Relaxed structures: amorphous SiO2/HfO2 with an oxide layer of 75% Ra and 25% Ce

Each slab has the added oxide between SiO2 below and HfO2 above. Learned potentials melted, quenched and relaxed it. DFT then relaxed only its middle, for up to 12 steps.

A slab (Ce2Hf24O106Ra6Si24), relaxed in r2SCAN:
162
Lattice="10.5 0 0 0 10.5 0 0 0 30" pbc="T T F"
O 4.016 4.548 5.329
O 1.372 5.433 5.448
O 9.2 5.596 5.4
O 5.059 8.904 5.409
O 6.581 5.103 5.534
O 3.246 7.139 5.508
O 7.426 7.683 5.574
O 7.062 10.428 5.646
O 5.934 2.507 5.692
O 8.515 2.015 5.795
O 2.529 9.743 5.787
Si 2.9 5.617 5.916
O 0.161 3.307 5.968
Si 5.436 4.038 6
Si 7.759 6.128 5.983
O 0.315 0.647 6.098
Si 0.003 4.905 6.122
Si 3.629 8.592 6.08
Si 6.535 8.962 6.075
Si 7.073 1.446 6.226
Si 9.963 1.967 6.498
Si 1.467 10.311 6.871
O 2.956 5.472 7.541
O 5.168 4.098 7.615
O 7.894 6.068 7.594
O 0.84 8.974 7.59
O 10.377 5.223 7.72
O 3.792 8.636 7.716
O 6.391 8.9 7.714
O 7.075 1.338 7.844
O 2.117 0.875 7.945
O 9.82 1.981 8.118
O 5.305 6.587 8.075
Si 4.356 5.309 8.339
O 4.625 1.343 8.424
O 8.978 10.051 8.389
Si 5.158 8.145 8.457
Si 9.157 5.873 8.573
Si 10.109 8.963 8.693
O 9.714 7.396 8.908
Si 8.72 1.157 9.073
Si 3.202 1.097 9.155
Si 6.094 1.709 9.358
O 7.656 2.176 9.808
O 8.802 4.998 9.833
O 4.105 5.207 9.937
O 2.423 2.266 10.039
O 5.024 8.329 10.024
O 0.454 9.199 10.118
O 6.056 0.292 10.232
O 5.394 2.979 10.249
Ce 1.882 7.062 10.154
O 3.47 10.397 10.266
O 9.298 0.627 10.539
Si 4.948 9.778 10.828
O 10.463 3.169 10.854
O 0.533 5.702 10.934
Si 5.157 4.369 11.021
Si 9.789 4.626 11.067
Si 1.315 2.369 11.223
Si 10.353 10.234 11.299
O 6.442 5.295 11.376
O 0.986 0.828 11.736
O 2.547 7.764 11.814
O 4.279 4.157 12.337
O 8.853 4.716 12.388
O 8.216 7.224 12.361
O 5.031 9.529 12.377
O 1.919 3.09 12.525
O 9.835 9.304 12.486
Si 7.485 5.734 12.618
Ra 3.352 0.74 13.334
Si 9.295 7.991 13.344
Si 3.031 4.034 13.376
O 2.256 5.407 13.601
O 0.047 7.004 13.698
Hf 2.005 7.461 13.781
O 6.838 5.712 14.035
O 1.772 9.326 14.36
O 3.387 3.205 14.671
O 8.704 8.438 14.766
Ra 10.411 4.421 15.014
Ra 5.937 8.351 15.036
O 3.157 7.348 15.368
O 3.97 10.468 15.582
Hf 2.62 9.217 16.3
O 8.979 5.91 16.548
Hf 9.277 7.772 16.712
O 0.693 8.307 16.957
Ra 3.727 2.071 17.14
O 1.299 4.307 17.173
O 7.668 8.834 17.245
O 4.232 8.63 17.451
Ra 3.491 5.886 17.645
O 1.99 10.441 17.809
Ra 7.742 4.308 18.454
O 5.711 2.704 18.839
O 9.736 2.592 18.952
Hf 0.813 3.946 19.04
O 9.345 7.785 19.004
O 2.368 2.69 19.198
Hf 7.66 9.095 19.231
Ce 0.718 9.359 19.17
O 5.991 7.74 19.284
O 2.611 8.104 19.389
Hf 4.439 9.177 19.36
O 6.19 10.414 19.53
O 9.11 10.456 19.572
O 9.883 5.238 19.719
O 1.895 5.505 19.729
O 3.855 0.495 20.084
Hf 5.761 1.743 20.46
O 4.337 5.813 20.495
Hf 9.58 1.636 20.647
O 0.885 0.439 20.651
O 7.558 5.686 20.689
Hf 9.34 6.72 20.82
Hf 2.486 1.75 20.874
Hf 2.613 6.818 20.94
O 7.678 2.337 21.036
Hf 5.957 6.738 21.034
O 0.684 2.984 21.204
O 0.662 7.798 21.183
O 7.764 8.242 21.192
O 4.221 2.807 21.294
O 4.287 8.288 21.266
O 2.465 4.846 22.812
O 5.967 4.847 22.812
O 9.465 4.846 22.811
O 2.464 10.098 22.824
O 5.966 10.097 22.822
O 9.463 10.098 22.827
O 2.465 2.317 23.011
O 5.962 2.319 23.012
O 9.463 2.319 23.013
O 2.465 7.572 23.016
O 5.963 7.571 23.015
O 9.465 7.571 23.017
Hf 0.715 3.433 23.293
Hf 4.214 3.432 23.296
Hf 7.713 3.433 23.294
Hf 0.715 8.686 23.309
Hf 4.215 8.684 23.306
Hf 7.714 8.685 23.307
Hf 2.464 0.849 24.406
Hf 5.964 0.847 24.405
Hf 9.463 0.851 24.407
Hf 2.464 6.094 24.398
Hf 5.963 6.094 24.398
Hf 9.463 6.093 24.398
O 0.714 1.994 24.823
O 4.212 1.992 24.826
O 7.712 1.994 24.824
O 0.714 4.798 24.768
O 4.215 4.798 24.769
O 7.717 4.799 24.768
O 0.714 7.238 24.827
O 4.213 7.238 24.828
O 7.712 7.239 24.827
O 0.715 10.052 24.783
O 4.218 10.05 24.78
O 7.712 10.052 24.783

A slab (Ce2Hf24O106Ra6Si24), relaxed in r2SCAN:
162
Lattice="10.5 0 0 0 10.5 0 0 0 30" pbc="T T F"
O 4.233 2.712 5.238
O 6.726 3.791 5.168
O 1.91 1.123 5.627
O 9.252 4.657 5.664
O 4.84 5.424 5.832
Si 5.255 3.833 5.853
O 0.233 6.815 5.981
O 0.331 9.541 6.003
Si 3.357 1.663 6.154
Si 7.985 3.82 6.196
O 4.16 0.255 6.382
O 8.288 2.269 6.514
O 8.543 8.26 6.456
Si 10.364 5.351 6.619
Si 10.164 8.204 6.616
Si 1.011 0.326 6.729
O 1.026 4.237 6.762
O 6.202 9.382 6.856
O 4.175 7.852 6.988
Si 4.406 6.244 7.197
Si 4.647 9.438 7.235
O 10.489 1.35 7.434
O 2.946 2.609 7.435
O 5.408 3.419 7.45
Si 7.622 9.087 7.509
O 7.623 4.59 7.586
O 3.037 5.492 7.588
Si 8.918 1.454 7.752
Si 2.288 4.052 7.763
O 8.337 10.475 7.846
O 1.908 10.267 7.953
O 9.9 5.67 8.151
O 10.433 8.205 8.23
Si 6.268 4.406 8.439
O 5.475 5.844 8.406
O 4.267 9.809 8.776
O 7.386 8.302 8.895
O 8.599 2.178 9.15
Si 10.288 6.881 9.157
O 1.839 3.902 9.293
Si 2.745 10.013 9.347
O 6.427 3.716 9.854
O 1.017 6.325 10.073
O 2.939 0.91 10.215
Si 7.634 2.706 10.34
O 9.272 7.361 10.347
Si 8.094 8.496 10.369
O 2.144 8.887 10.353
Si 1.654 4.902 10.516
O 8.782 9.938 10.834
O 8.603 3.856 11.047
O 0.663 0.524 11.214
O 3.086 5.25 11.168
O 7.061 1.694 11.388
O 6.943 8.087 11.421
O 0.69 4.106 11.544
Si 2.206 0.911 11.64
Si 9.704 0.323 11.895
Si 9.794 3.513 12.046
O 9.583 1.924 12.442
O 5.319 6.15 12.353
O 2.429 2.271 12.494
Si 3.759 5.724 12.553
Ce 1.332 8.434 12.579
O 2.666 10.205 12.622
Si 6.627 7.108 12.675
O 7.819 6.001 12.762
O 2.959 6.95 13.22
O 9.902 9.915 13.215
Ra 6.403 3.355 13.267
O 10.268 6.955 13.422
O 9.554 4.282 13.476
O 3.796 4.366 13.497
Si 9.128 5.86 13.735
Si 3.11 2.848 13.89
O 6.495 7.981 13.999
Ra 4.491 9.589 14.289
O 4.316 1.888 14.367
O 1.848 8.907 14.791
O 2.022 3.206 14.991
O 8.593 5.995 15.242
Ra 10.15 2.19 15.288
Ra 8.84 8.643 15.443
O 7.463 2.829 15.635
Ra 2.694 5.455 16.231
Hf 1.784 9.236 16.747
Ce 7.532 4.554 16.767
O 5.383 4.696 16.765
O 0.699 0.424 16.881
O 0.354 7.955 17.049
O 9.628 3.94 17.228
Ra 5.2 1.355 17.333
O 3.788 8.853 17.254
O 3.745 3.134 18.44
O 6.426 9.413 18.454
O 6.635 3.177 18.551
O 3.849 6.207 18.591
O 6.443 6.29 18.641
O 1.113 2.704 18.744
O 1.193 6.021 18.725
O 9.148 6.237 18.677
Hf 5.086 7.907 18.765
O 1.44 9.514 18.843
Hf 0.174 0.829 18.852
Hf 5.07 4.564 18.943
O 9.296 9.729 18.91
Hf 10.363 4.443 19.002
Hf 10.365 7.86 19.106
O 9.081 1.887 19.304
O 3.648 0.927 19.968
Hf 2.616 2.76 20.124
Hf 7.582 9.568 20.117
Hf 2.523 6.17 20.245
Hf 7.757 6.2 20.23
O 3.707 8.121 20.215
Hf 7.6 2.739 20.252
O 8.868 4.398 20.353
Hf 2.649 9.816 20.385
O 3.697 4.498 20.534
O 8.845 7.912 20.523
O 6.317 7.949 20.636
O 1.118 0.866 20.692
O 6.73 0.893 20.654
O 1.182 4.428 20.716
O 6.342 4.513 20.705
O 1.138 7.803 20.725
O 2.316 2.684 22.363
O 7.566 2.687 22.363
O 2.313 6.175 22.365
O 7.565 6.177 22.365
O 2.312 9.675 22.361
O 7.561 9.68 22.359
O 5.038 2.677 22.563
O 10.287 2.678 22.557
O 5.036 6.175 22.564
O 10.286 6.177 22.561
O 5.033 9.673 22.557
O 10.285 9.678 22.551
Hf 0.899 0.928 22.843
Hf 6.147 0.925 22.845
Hf 0.902 4.428 22.847
Hf 0.899 7.927 22.844
Hf 6.148 7.925 22.847
Hf 6.153 4.427 22.851
Hf 8.814 2.676 23.947
Hf 8.814 6.177 23.95
Hf 3.561 9.671 23.948
Hf 8.813 9.677 23.943
Hf 3.563 2.674 23.951
Hf 3.562 6.172 23.952
O 2.265 0.928 24.317
O 7.517 0.931 24.316
O 2.269 4.427 24.325
O 7.52 4.43 24.326
O 2.265 7.924 24.32
O 7.517 7.931 24.318
O 4.706 0.919 24.37
O 9.958 0.925 24.368
O 4.712 4.423 24.377
O 9.961 4.426 24.371
O 4.707 7.924 24.375
O 9.958 7.93 24.369

A slab (Ce2Hf24O106Ra6Si24), relaxed in r2SCAN:
162
Lattice="10.5 0 0 0 10.5 0 0 0 31" pbc="T T F"
O 2.177 1.953 5.495
O 4.917 3.121 5.757
O 10.025 1.533 5.913
O 7.594 2.522 6.01
O 1.139 9.95 6.015
O 7.888 10.375 6.142
Si 1.027 1.058 6.274
Si 3.613 2.255 6.268
O 4.228 0.771 6.442
O 7.317 7.693 6.539
Si 8.544 1.323 6.558
Si 6.32 3.353 6.594
O 6.665 4.953 6.602
O 0.892 7.412 6.754
O 9.104 5.886 6.875
O 3.289 8.769 6.893
O 0.946 4.78 7.096
Si 1.653 8.799 7.062
Si 7.343 9.203 7.142
Si 7.544 6.204 7.182
Si 0.102 6.146 7.404
Si 4.272 9.977 7.412
O 5.803 9.532 7.534
O 3.107 3.1 7.568
O 1.308 1.248 7.879
O 6.145 2.661 8.073
Si 2.081 4.221 8.104
O 8.712 1.345 8.203
O 8.376 9.32 8.422
O 3.034 5.487 8.459
O 1.35 9.315 8.604
O 3.615 0.023 8.797
O 7.179 6.339 8.761
Si 2.012 0.276 8.99
O 10.498 6.438 8.983
Si 8.544 0.18 9.326
O 1.198 4.024 9.497
Si 5.702 3.092 9.601
O 4.669 6.96 9.677
O 4.57 4.187 9.764
Si 3.842 5.606 9.849
Si 0.186 5.212 10.006
O 9.202 4.589 10.066
Si 7.752 5.354 10.122
O 9.791 0.379 10.323
O 5.139 1.787 10.308
O 6.911 3.956 10.306
O 7.312 0.235 10.38
O 1.759 0.502 10.539
Ce 6.107 8.232 10.496
O 4.722 9.756 11.138
O 3.04 5.469 11.257
O 7.781 6.466 11.259
O 0.553 5.943 11.385
Si 0.443 0.384 11.544
Si 4.658 0.838 11.588
Si 7.324 0.178 12.073
Si 1.962 6.341 12.142
O 5.619 7.133 12.171
O 2.617 7.76 12.347
O 7.385 9.085 12.271
O 3.541 1.58 12.43
O 0.024 9.548 12.388
O 5.999 0.971 12.52
O 0.718 1.477 12.67
O 8.366 1.02 12.954
Ra 10.078 3.71 13.198
Hf 7.596 7.183 13.491
Hf 4.36 7.938 13.475
Ra 5.379 3.653 13.556
O 1.515 5.736 13.599
O 3.972 9.783 13.928
Si 10.281 9.359 14.019
O 9.322 8.031 14.138
O 7.982 5.349 14.154
Ce 2.642 0.807 14.432
O 3.905 6.151 14.392
O 2.659 3.676 14.647
O 6.109 7.746 14.6
Si 8.204 0.987 14.656
Si 2.592 5.281 14.756
O 1.207 9.312 14.761
O 9.493 0.033 14.911
O 8.233 2.543 15.028
O 6.896 0.259 15.311
O 4.705 1.774 15.379
O 10.302 4.179 15.901
O 6.114 4.363 15.954
Hf 8.276 4.45 16.108
Si 5.488 0.571 16.16
O 1.913 1.557 16.263
O 2.194 5.573 16.288
O 4.539 9.876 16.612
Hf 1.64 3.468 16.708
Ra 0.493 7.583 16.794
O 8.274 6.333 16.909
Ra 4.676 7.269 17.062
Hf 5.591 3.326 17.486
O 5.934 1.315 17.572
O 3.563 3.54 17.892
O 7.646 3.519 17.92
O 0.655 3.104 18.313
O 2.415 8.165 18.666
Hf 8.097 6.85 18.785
O 6.398 7.844 18.894
Ra 3.075 0.418 18.996
O 5.628 4.832 18.953
O 9.467 8.188 19.065
O 9.269 5.223 19.256
Ra 7.719 0.602 19.495
O 2.085 5.517 19.493
Hf 3.739 4.448 19.84
Hf 0.411 4.212 19.863
Hf 7.534 4.105 19.957
O 6.081 2.65 20.305
O 9.218 2.879 20.377
O 2.372 2.99 20.363
Hf 2.28 7.505 20.478
O 4.408 9.206 20.596
O 7.42 6.116 20.819
O 4.106 6.408 20.929
Hf 5.918 8.023 20.871
O 0.981 9.12 20.932
O 0.447 6.542 21.069
Hf 9.75 8.31 21.101
O 7.742 8.957 21.102
O 0.572 3.983 21.924
O 4.157 3.997 21.855
O 7.584 3.899 22.048
O 7.634 1.399 22.261
O 0.592 1.524 22.3
O 4.069 1.516 22.272
Hf 2.349 2.81 22.433
Hf 5.819 2.753 22.396
Hf 9.355 2.8 22.481
O 2.337 7.285 22.831
O 5.838 7.284 22.826
O 9.351 7.281 22.83
Hf 0.608 5.748 23.029
Hf 7.613 5.749 23.028
Hf 4.108 5.751 23.028
O 2.357 4.762 23.526
O 5.858 4.765 23.525
O 9.357 4.758 23.535
O 2.341 9.856 23.508
O 5.847 9.857 23.496
O 9.341 9.852 23.511
Hf 4.089 0.457 24.045
Hf 0.587 0.454 24.055
Hf 7.59 0.456 24.056
O 2.347 1.792 24.21
O 5.846 1.792 24.212
O 9.348 1.788 24.228
Hf 2.344 8.188 24.637
Hf 5.845 8.193 24.631
Hf 9.347 8.184 24.638
O 0.598 6.933 24.775
O 4.098 6.937 24.769
O 7.598 6.939 24.766
O 4.1 9.379 25.348
O 0.594 9.374 25.356
O 7.587 9.377 25.357

A slab (Ce2Hf24O106Ra6Si24), relaxed in r2SCAN:
162
Lattice="10.5 0 0 0 10.5 0 0 0 30" pbc="T T F"
O 7.251 0.693 5.241
O 4.544 0.043 5.324
O 0.292 7.362 5.272
O 1.915 9.595 5.396
O 9.718 9.804 5.357
O 3.735 7.748 5.466
O 5.562 2.706 5.714
O 0.119 4.393 5.689
Si 0.486 8.895 5.841
Si 3.477 9.357 5.847
Si 5.759 1.071 5.878
Si 8.717 0.44 5.973
O 9.642 1.796 5.971
O 4.323 5.068 5.971
Si 0.344 5.976 6.168
Si 3.5 6.407 6.428
Si 5.507 4.121 6.586
O 1.92 6.02 6.646
Si 10.071 3.192 6.683
O 6.832 5.11 6.718
O 9.479 6.137 7.098
O 8.721 3.647 7.448
O 8.28 10.356 7.444
O 5.866 0.78 7.474
O 0.529 8.757 7.475
O 3.595 9.379 7.475
Si 8.234 5.179 7.585
O 0.654 3.058 7.9
O 4.152 6.838 7.855
O 6.113 8.684 7.861
O 5.189 3.599 8.094
Si 6.819 10.139 8.127
Si 4.563 8.34 8.279
O 0.574 0.648 8.471
Si 0.458 9.596 8.847
Si 0.486 2.179 9.231
O 8.12 5.281 9.163
Si 5.544 3.277 9.649
O 9.603 9.265 9.72
O 7.116 10.055 9.705
O 4.299 8.487 9.845
O 1.65 9.004 9.761
O 4.839 1.88 9.998
O 9.613 2.804 9.996
O 7.135 3.056 9.982
Si 8.451 3.985 10.119
O 1.592 2.53 10.342
Si 8.17 9.051 10.443
O 7.796 7.462 10.602
O 5.101 4.43 10.708
Si 2.992 8.984 10.716
O 3.231 0.078 10.918
Si 4.24 1.216 11.344
O 8.687 4.911 11.461
Si 7.967 6.366 11.831
O 8.118 9.627 11.948
Si 1.825 2.65 11.987
O 2.845 8.231 12.081
O 3.402 2.331 12.169
Si 5.459 4.616 12.296
O 5.399 0.775 12.38
O 6.517 5.883 12.421
O 0.861 1.562 12.676
O 1.712 4.143 12.679
Ce 9.083 1.433 12.922
O 6.136 3.256 12.903
O 8.794 7.254 12.942
O 4.17 5.088 13.118
Si 8.254 8.816 13.398
Si 5.893 1.753 13.6
Si 2.731 4.749 13.878
Ra 1.085 8.246 13.883
O 9.379 2.932 13.998
O 9.39 9.772 14.026
O 7.301 1.156 14.073
O 6.958 8.607 14.252
O 2.258 6.083 14.584
Ra 4.844 7.318 14.848
O 4.925 1.762 14.858
O 2.934 3.654 15.045
Ra 0.96 2.028 15.599
O 5.367 4.831 15.946
Hf 4.574 3.106 16.298
O 1.947 8.945 16.319
Ra 7.993 5.103 16.522
Ra 7.387 10.085 16.611
O 9.819 0.3 16.992
O 10.104 7.352 17.324
O 6.128 7.567 17.346
O 9.681 3.156 17.401
O 3.05 2.313 17.468
O 6.032 2.407 17.56
Hf 0.438 9.201 17.557
Ra 2.579 6.402 17.727
Ce 9.862 1.799 18.86
O 9.056 9.069 18.903
O 1.171 0.205 18.977
O 4.814 5.326 18.956
O 4.623 0.26 19.089
O 0.63 5.514 19.114
O 7.83 0.841 19.201
Hf 2.84 1.437 19.219
O 7.974 6.044 19.218
Hf 5.934 7.023 19.174
Hf 6.042 1.762 19.433
Hf 9.827 7.116 19.439
O 1.153 8.187 19.378
O 4.185 7.949 19.716
O 1.42 2.706 19.852
O 4.18 2.614 20.18
O 6.558 3.403 20.433
O 9.456 3.381 20.384
O 6.575 8.559 20.399
Hf 8.173 9.771 20.633
Hf 0.863 4.417 20.697
Hf 4.612 4.486 20.725
Hf 4.7 9.55 20.711
Hf 8.016 4.709 20.792
Hf 0.868 9.619 20.778
O 2.796 0.059 21.112
O 9.879 0.508 21.114
O 2.758 5.257 21.137
O 6.262 0.463 21.228
O 6.204 5.801 21.25
O 9.727 8.396 21.155
O 9.778 5.781 21.264
O 1.041 4.489 22.873
O 4.541 4.487 22.871
O 8.038 4.489 22.874
O 1.042 9.739 22.87
O 4.539 9.736 22.872
O 8.038 9.739 22.869
O 1.041 1.765 23.066
O 4.54 1.762 23.066
O 8.039 1.765 23.065
O 1.039 7.014 23.064
O 4.54 7.011 23.066
O 8.039 7.013 23.065
Hf 2.789 0.648 23.357
Hf 6.289 0.648 23.356
Hf 9.79 0.651 23.353
Hf 2.788 5.897 23.354
Hf 6.289 5.897 23.357
Hf 9.789 5.899 23.357
Hf 1.041 3.234 24.457
Hf 4.541 3.233 24.455
Hf 8.04 3.233 24.456
Hf 1.041 8.484 24.453
Hf 4.54 8.482 24.455
Hf 8.04 8.484 24.453
O 2.79 4.525 24.828
O 6.287 4.524 24.829
O 9.79 4.527 24.829
O 2.789 9.774 24.829
O 6.29 9.775 24.828
O 9.789 9.777 24.822
O 2.79 2.084 24.883
O 6.29 2.084 24.882
O 9.79 2.086 24.881
O 2.789 7.333 24.879
O 6.29 7.334 24.881
O 9.79 7.337 24.881

A slab (Ce2Hf24O106Ra6Si24), relaxed in r2SCAN:
162
Lattice="10.5 0 0 0 10.5 0 0 0 30" pbc="T T F"
O 6.674 5.241 5.272
O 9.338 4.465 5.413
O 5.724 2.921 5.517
O 8.583 6.984 5.502
O 5.652 0.36 5.646
O 3.814 4.537 5.728
O 0.122 8.522 5.744
O 7.84 9.416 5.74
O 0.932 2.723 5.789
Si 8.158 5.497 5.902
O 5.369 8.294 5.893
O 1.144 0.239 5.987
Si 5.435 4.437 5.971
O 3.397 1.702 6.08
O 3.029 6.829 6.109
Si 9.041 8.372 6.158
Si 5.002 1.686 6.263
Si 6.322 9.556 6.306
Si 0.051 3.935 6.367
Si 1.845 1.586 6.489
O 1.177 5.092 6.589
O 2.973 9.179 6.634
Si 1.333 9.261 6.591
Si 2.759 5.348 6.69
Si 4.019 7.942 6.724
O 5.596 4.886 7.533
O 8.157 5.403 7.53
O 5.412 1.902 7.808
O 9.838 3.473 7.762
O 8.956 8.503 7.78
O 6.14 9.698 7.924
O 1.737 1.59 8.109
O 0.969 8.95 8.148
O 4.577 7.365 8.161
O 3.217 5.222 8.273
Si 8.679 4.283 8.58
Si 4.744 5.787 8.586
O 9.903 0.354 8.842
Si 9.995 9.21 8.793
O 7.448 3.324 9.038
Si 6.177 2.37 9.135
O 3.891 0.339 9.22
Si 5.46 10.262 9.324
Si 2.533 1.193 9.496
O 6.577 0.921 9.698
O 9.314 4.911 9.922
O 5.26 5.628 10.103
O 5.176 3.069 10.155
O 10.011 8.49 10.24
Si 10.362 0.913 10.326
O 1.409 0.417 10.41
O 2.708 2.523 10.383
O 10.04 2.474 10.537
O 5.375 9.293 10.608
Si 10.112 4.045 11.053
Si 5.159 4.349 11.149
O 1.172 4.564 11.061
O 7.7 8.755 11.393
O 9.512 0.172 11.525
Si 2.349 3.497 11.624
Si 9.239 9.049 11.557
O 3.683 4.415 11.847
Si 6.314 9.477 11.967
O 6.64 0.616 12.188
O 6.344 4.147 12.217
O 9.434 4.134 12.485
O 3.295 7.438 12.649
Ce 7.752 2.325 12.72
Ce 1.584 6.793 12.689
O 9.839 8.264 12.831
O 1.757 2.897 12.962
O 5.899 8.747 13.313
O 9.802 1.899 13.797
O 1.117 5.441 14.155
Ra 7.259 6.41 14.177
Hf 0.391 3.627 14.449
O 1.231 8.299 14.47
Si 10.148 8.535 14.486
O 7.549 1.25 14.607
O 9.634 10.021 14.783
Si 9.118 1.009 14.975
Ra 3.974 8.717 15.142
O 9.129 4.212 15.315
O 9.332 7.58 15.424
O 1.28 3.029 16.136
O 6.221 4.638 16.154
O 6.177 7.626 16.306
O 9.414 1.441 16.445
O 3.681 6.254 16.386
Hf 7.961 4.032 16.919
Ra 1.157 6.743 16.993
Ra 4.415 2.556 17.247
Hf 5.316 6.185 17.338
O 2.535 9.145 17.37
Ra 8 9.294 17.635
Hf 0.334 2.189 17.755
O 7.133 2.464 17.858
O 7.859 5.707 17.998
O 9.569 3.531 18.387
O 4.9 4.563 18.782
O 9.822 0.752 18.918
O 4.809 7.654 18.89
O 4.364 0.416 18.97
O 9.911 7.72 18.953
Hf 3.268 9.089 19.114
O 1.548 2.09 19.31
Hf 8.211 2.016 19.571
Hf 8.471 6.458 19.73
O 2.097 7.294 19.672
O 7.14 0.357 19.763
O 7.386 8.071 19.923
O 1.784 9.762 20.362
Hf 0.441 0.756 20.65
Hf 5.423 0.831 20.612
Ra 1.808 4.536 20.564
Hf 0.518 8.019 20.63
O 6.75 2.708 20.684
Hf 5.483 4.264 20.669
Hf 5.658 7.542 20.721
O 6.885 5.737 20.757
O 9.633 2.309 21.112
O 4.262 2.577 21.133
O 9.938 6.193 21.107
O 4.691 9.398 21.114
O 4.339 5.955 21.214
O 9.829 9.611 21.192
O 0.45 0.767 22.822
O 5.698 0.758 22.818
O 0.443 4.276 22.819
O 5.692 4.262 22.813
O 0.451 7.781 22.83
O 5.7 7.757 22.821
O 3.169 0.765 23.014
O 8.419 0.766 23.018
O 3.163 4.265 23.006
O 8.415 4.271 23.012
O 3.17 7.768 23.017
O 8.421 7.77 23.025
Hf 4.279 2.516 23.295
Hf 9.529 2.52 23.299
Hf 4.283 6.014 23.296
Hf 9.533 6.02 23.309
Hf 4.285 9.515 23.301
Hf 9.537 9.52 23.313
Hf 1.696 0.769 24.407
Hf 6.945 0.763 24.406
Hf 1.695 4.268 24.402
Hf 6.941 4.264 24.401
Hf 1.701 7.77 24.412
Hf 6.946 7.762 24.409
O 0.395 2.527 24.773
O 2.839 2.519 24.824
O 5.644 2.515 24.771
O 8.086 2.516 24.824
O 0.402 6.024 24.782
O 2.845 6.014 24.823
O 5.648 6.007 24.774
O 8.091 6.013 24.833
O 0.401 9.528 24.793
O 2.844 9.52 24.83
O 5.649 9.511 24.779
O 8.091 9.516 24.835

A slab (Ce2Hf24O106Ra6Si24), relaxed in r2SCAN:
162
Lattice="10.5 0 0 0 10.5 0 0 0 30" pbc="T T F"
O 9.456 5.36 5.319
O 6.75 5.894 5.34
O 4.896 7.964 5.314
O 4.37 0.25 5.615
O 0.571 7.324 5.615
O 1.628 4.806 5.701
O 2.514 9.02 5.716
O 4.18 5.397 5.772
Si 5.356 6.507 5.933
Si 4.083 9.208 6.039
O 6.089 2.103 6.081
O 3.513 2.834 6.06
Si 8.049 5.33 6.145
Si 0.357 5.767 6.054
O 0.042 10.028 6.069
Si 1.043 8.726 6.275
Si 4.574 1.642 6.433
Si 3.06 4.377 6.373
O 7.927 3.803 6.654
O 8.487 1.21 6.85
Si 7.349 2.369 7.062
Si 9.803 0.37 7.273
O 8.207 6.273 7.466
O 5.62 6.753 7.516
O 4.476 9.098 7.62
O 0.142 5.611 7.675
O 1.114 8.47 7.867
O 4.504 1.344 8.037
O 0.369 1.413 7.977
O 2.906 4.525 7.997
O 9.441 9.755 8.401
Si 4.758 7.742 8.453
O 6.78 2.412 8.598
Si 9.351 6.058 8.58
O 3.315 7.041 8.62
Si 0.017 8.71 9.025
Si 3.145 5.561 9.242
Si 5.47 1.705 9.27
O 0.709 3.411 9.399
Si 0.633 1.815 9.519
O 9.711 7.381 9.457
O 8.863 5.01 9.684
O 5.376 8.127 9.882
O 6.088 0.401 10.016
O 2.058 1.297 10.114
O 4.41 5.331 10.229
O 1.809 5.631 10.163
O 4.493 2.526 10.251
O 0.715 9.193 10.403
O 9.854 1.444 10.497
Si 1.123 4.262 10.687
O 7.942 9.062 10.886
Si 3.146 2.077 11.117
O 6.845 5.184 11.163
Si 6.879 10.226 11.235
Si 8.5 4.816 11.283
Si 4.792 8.324 11.368
O 3.229 8.712 11.398
O 2.273 3.444 11.53
O 10.374 4.518 11.629
Si 5.315 5.345 11.618
Si 1.672 8.976 11.729
Si 9.008 1.822 11.844
O 8.296 3.263 11.822
O 7.739 0.802 12.085
O 5.694 9.466 12.139
O 5.105 6.974 12.22
Ce 9.255 8.087 12.222
O 8.78 6.107 12.344
O 3.636 1.288 12.37
O 0.984 7.716 12.489
O 1.423 10.294 12.615
O 4.823 4.481 12.835
O 10.012 1.612 13.114
Si 0.502 0.488 13.784
Ra 0.969 5.255 13.886
O 7.825 8.395 13.947
Ra 4.593 2.484 14.345
O 10.131 9.667 14.263
Ce 5.831 8.039 14.566
O 1.378 1.114 14.962
O 9.749 6.799 15.379
O 4.64 6.753 15.51
O 5.213 9.87 15.501
Hf 9.042 8.61 15.643
O 6.696 1.834 15.853
O 1.959 6.482 16.025
Ra 2.427 9.329 16.111
O 10.344 4.501 16.502
O 8.68 10.418 16.64
Hf 6.609 0.185 16.744
O 7.182 8.248 16.659
Ra 7.884 3.855 16.936
O 3.951 4.093 16.963
Hf 3.639 5.998 17.11
Hf 0.263 6.302 17.149
Ra 1.598 2.77 17.209
O 10.482 8.539 17.189
O 3.094 7.809 18.067
Hf 9.821 10.195 18.29
O 5.711 0.738 18.403
O 8.916 6.28 18.421
O 1.349 0.268 18.51
O 9.23 1.659 18.486
O 1.736 5.443 18.451
O 5.36 6.495 18.457
Hf 7.24 7.584 18.817
O 8.492 9.118 19.19
O 7.852 3.868 19.704
Hf 4.07 7.795 19.69
O 2.268 2.934 19.818
O 5.887 8.747 19.792
Ra 5.198 3.917 20.08
O 3.494 9.682 20.15
Hf 5.468 0.16 20.301
Hf 2.096 0.859 20.277
Hf 8.958 2.263 20.306
Hf 9.004 5.468 20.328
O 10.326 3.85 20.371
Hf 1.652 4.827 20.366
O 3.454 6.194 20.738
O 7.362 6.581 20.669
O 7.146 1.339 20.826
O 0.27 6.346 20.819
O 0.168 1.161 20.85
O 4.005 1.468 20.877
O 1.962 5.164 22.485
O 5.468 5.165 22.487
O 8.962 5.161 22.489
O 1.961 10.414 22.485
O 5.471 10.414 22.486
O 8.962 10.412 22.489
O 1.961 2.437 22.678
O 5.464 2.439 22.68
O 8.961 2.437 22.686
O 1.963 7.689 22.677
O 5.466 7.689 22.681
O 8.964 7.687 22.683
Hf 0.211 1.322 22.972
Hf 3.713 1.325 22.969
Hf 7.212 1.321 22.974
Hf 0.212 6.573 22.971
Hf 3.714 6.575 22.969
Hf 7.214 6.572 22.973
Hf 1.962 3.908 24.067
Hf 5.463 3.908 24.069
Hf 8.962 3.908 24.072
Hf 1.965 9.158 24.068
Hf 5.467 9.158 24.07
Hf 8.965 9.157 24.072
O 0.211 5.2 24.443
O 3.712 5.201 24.439
O 7.212 5.199 24.446
O 7.213 10.448 24.448
O 0.213 10.45 24.444
O 3.714 10.451 24.438
O 0.213 2.76 24.497
O 3.711 2.761 24.493
O 7.21 2.758 24.5
O 0.216 8.01 24.495
O 3.714 8.011 24.494
O 7.215 8.007 24.499
